Relaxed structures: Ag2Ga2Se3Po

One point defect at a time was put into Ag2Ga2Se3Po: Se vacancy (site 1 of 2); Po vacancy. The perfect cell has 32 atoms. In each cell the atoms and the lattice relaxed.

Ag2Ga2Se3Po (C2), relaxed in HSE06:
{"group": "C2", "cell": {"a": 12.843, "b": 6.075, "c": 6.278, "beta": 117.63}, "sites": [["Ag", "4c", 0.1414, 0.0006, 0.8621], ["Ga", "4c", 0.1277, 0.4689, 0.3864], ["Po", "2a", 0, 0.7213, 0], ["Se", "2b", 0, 0.2564, 0.5], ["Se", "4c", 0.2472, 0.2175, 0.2869]]}

Ag2Ga2Se3Po (C2), relaxed in PBEsol:
{"group": "C2", "cell": {"a": 12.828, "b": 5.97, "c": 6.164, "beta": 117.38}, "sites": [["Ag", "4c", 0.1418, 0.0002, 0.8603], ["Ga", "4c", 0.1272, 0.4687, 0.3855], ["Po", "2a", 0, 0.7315, 0], ["Se", "2b", 0, 0.2483, 0.5], ["Se", "4c", 0.2467, 0.217, 0.2779]]}

A neutral Se vacancy (site 1 of 2) in Ag2Ga2Se3Po (C2), 32-atom cell, relaxed in HSE06:
{"group": "C2", "cell": {"a": 12.422, "b": 11.879, "c": 12.542, "beta": 117.65}, "sites": [["Ag", "4c", 0.1183, 0.436, 0.5933], ["Ag", "4c", 0.1888, 0.0096, 0.6365], ["Ag", "4c", 0.1897, 0.7622, 0.144], ["Ag", "4c", 0.1953, 0.2375, 0.1587], ["Ga", "4c", 0.0462, 0.0233, 0.8601], ["Ga", "4c", 0.0555, 0.2898, 0.3887], ["Ga", "4c", 0.0586, 0.7615, 0.378], ["Ga", "4c", 0.0594, 0.5197, 0.8771], ["Po", "4c", 0.2439, 0.8936, 0.9827], ["Po", "4c", 0.2443, 0.1424, 0.4788], ["Se", "2a", 0, 0.1289, 0], ["Se", "2a", 0, 0.6371, 0], ["Se", "2b", 0, 0.8779, 0.5], ["Se", "4c", 0.1016, 0.1529, 0.74], ["Se", "4c", 0.1029, 0.6208, 0.7318], ["Se", "4c", 0.1051, 0.3936, 0.2487], ["Se", "4c", 0.121, 0.8955, 0.2691]]}

A neutral Se vacancy (site 1 of 2) in Ag2Ga2Se3Po (C2), 32-atom cell, relaxed in PBEsol:
{"group": "C2", "cell": {"a": 12.193, "b": 11.626, "c": 12.458, "beta": 117.59}, "sites": [["Ag", "4c", 0.1185, 0.4369, 0.592], ["Ag", "4c", 0.1887, 0.0138, 0.636], ["Ag", "4c", 0.193, 0.7628, 0.1466], ["Ag", "4c", 0.1952, 0.2342, 0.1598], ["Ga", "4c", 0.0437, 0.0235, 0.8561], ["Ga", "4c", 0.0579, 0.5191, 0.8793], ["Ga", "4c", 0.059, 0.3001, 0.3948], ["Ga", "4c", 0.0595, 0.7573, 0.3817], ["Po", "4c", 0.2424, 0.137, 0.4727], ["Po", "4c", 0.2428, 0.8888, 0.9801], ["Se", "2a", 0, 0.1304, 0], ["Se", "2a", 0, 0.6447, 0], ["Se", "2b", 0, 0.8828, 0.5], ["Se", "4c", 0.0997, 0.1558, 0.7356], ["Se", "4c", 0.1067, 0.6153, 0.7316], ["Se", "4c", 0.1118, 0.3937, 0.2478], ["Se", "4c", 0.1276, 0.893, 0.2741]]}

A neutral Se vacancy (site 1 of 2) in Ag2Ga2Se3Po (C2), 32-atom cell, relaxed in r2SCAN:
{"group": "C2", "cell": {"a": 12.4, "b": 11.774, "c": 12.516, "beta": 117.74}, "sites": [["Ag", "4c", 0.1169, 0.4332, 0.5912], ["Ag", "4c", 0.1895, 0.0116, 0.6379], ["Ag", "4c", 0.1928, 0.7616, 0.1472], ["Ag", "4c", 0.1965, 0.2356, 0.1598], ["Ga", "4c", 0.0456, 0.0235, 0.8594], ["Ga", "4c", 0.0583, 0.2947, 0.3905], ["Ga", "4c", 0.0587, 0.7604, 0.3795], ["Ga", "4c", 0.0587, 0.5201, 0.8783], ["Po", "4c", 0.2436, 0.8924, 0.9823], ["Po", "4c", 0.2447, 0.1409, 0.4776], ["Se", "2a", 0, 0.1296, 0], ["Se", "2a", 0, 0.6402, 0], ["Se", "2b", 0, 0.8801, 0.5], ["Se", "4c", 0.0985, 0.1542, 0.7381], ["Se", "4c", 0.1032, 0.6184, 0.7317], ["Se", "4c", 0.1068, 0.3942, 0.2465], ["Se", "4c", 0.1214, 0.8944, 0.2702]]}

A neutral Po vacancy in Ag2Ga2Se3Po (C2), 32-atom cell, relaxed in HSE06:
{"group": "C2", "cell": {"a": 12.364, "b": 12.257, "c": 12.52, "beta": 118.98}, "sites": [["Ag", "4c", 0.2066, 0.5135, 0.1698], ["Ag", "4c", 0.2077, 0.9909, 0.1302], ["Ag", "4c", 0.2313, 0.2209, 0.6558], ["Ag", "4c", 0.2375, 0.7814, 0.6567], ["Ga", "4c", 0.0393, 0.4798, 0.4197], ["Ga", "4c", 0.0623, 0.2407, 0.8679], ["Ga", "4c", 0.0721, 0.986, 0.3712], ["Ga", "4c", 0.0743, 0.7267, 0.8678], ["Po", "2a", 0, 0.3728, 0], ["Po", "2a", 0, 0.8464, 0], ["Po", "2b", 0, 0.1107, 0.5], ["Se", "4c", 0.0751, 0.5972, 0.273], ["Se", "4c", 0.1051, 0.8656, 0.7457], ["Se", "4c", 0.1114, 0.1148, 0.2441], ["Se", "4c", 0.1129, 0.3525, 0.7369], ["Se", "4c", 0.2409, 0.3825, 0.513], ["Se", "4c", 0.2432, 0.1264, 0.9867]]}

A neutral Po vacancy in Ag2Ga2Se3Po (C2), 32-atom cell, relaxed in PBEsol:
{"group": "C2", "cell": {"a": 12.29, "b": 11.888, "c": 12.502, "beta": 119.11}, "sites": [["Ag", "4c", 0.2089, 0.9943, 0.134], ["Ag", "4c", 0.2169, 0.511, 0.1773], ["Ag", "4c", 0.2363, 0.2121, 0.6638], ["Ag", "4c", 0.2442, 0.7992, 0.6637], ["Ga", "4c", 0.0382, 0.481, 0.4209], ["Ga", "4c", 0.0605, 0.2435, 0.8677], ["Ga", "4c", 0.0759, 0.7243, 0.8726], ["Ga", "4c", 0.0777, 0.9874, 0.3736], ["Po", "2a", 0, 0.3828, 0], ["Po", "2a", 0, 0.8519, 0], ["Po", "2b", 0, 0.1137, 0.5], ["Se", "4c", 0.0728, 0.5878, 0.2659], ["Se", "4c", 0.1007, 0.8631, 0.7431], ["Se", "4c", 0.1183, 0.3512, 0.7365], ["Se", "4c", 0.119, 0.1191, 0.2467], ["Se", "4c", 0.2375, 0.3745, 0.5157], ["Se", "4c", 0.2398, 0.121, 0.9831]]}

A neutral Po vacancy in Ag2Ga2Se3Po (C2), 32-atom cell, relaxed in r2SCAN:
{"group": "C2", "cell": {"a": 12.4, "b": 12.171, "c": 12.492, "beta": 119.47}, "sites": [["Ag", "4c", 0.2074, 0.9917, 0.1322], ["Ag", "4c", 0.2104, 0.516, 0.1769], ["Ag", "4c", 0.2332, 0.2164, 0.662], ["Ag", "4c", 0.239, 0.7909, 0.6605], ["Ga", "4c", 0.039, 0.4792, 0.421], ["Ga", "4c", 0.0606, 0.2411, 0.8678], ["Ga", "4c", 0.0748, 0.9857, 0.3717], ["Ga", "4c", 0.0766, 0.7251, 0.8701], ["Po", "2a", 0, 0.3765, 0], ["Po", "2a", 0, 0.8456, 0], ["Po", "2b", 0, 0.1092, 0.5], ["Se", "4c", 0.0729, 0.5953, 0.2731], ["Se", "4c", 0.1041, 0.866, 0.7476], ["Se", "4c", 0.1136, 0.3513, 0.7371], ["Se", "4c", 0.1153, 0.1166, 0.2465], ["Se", "4c", 0.2394, 0.3789, 0.5152], ["Se", "4c", 0.2406, 0.1238, 0.9846]]}
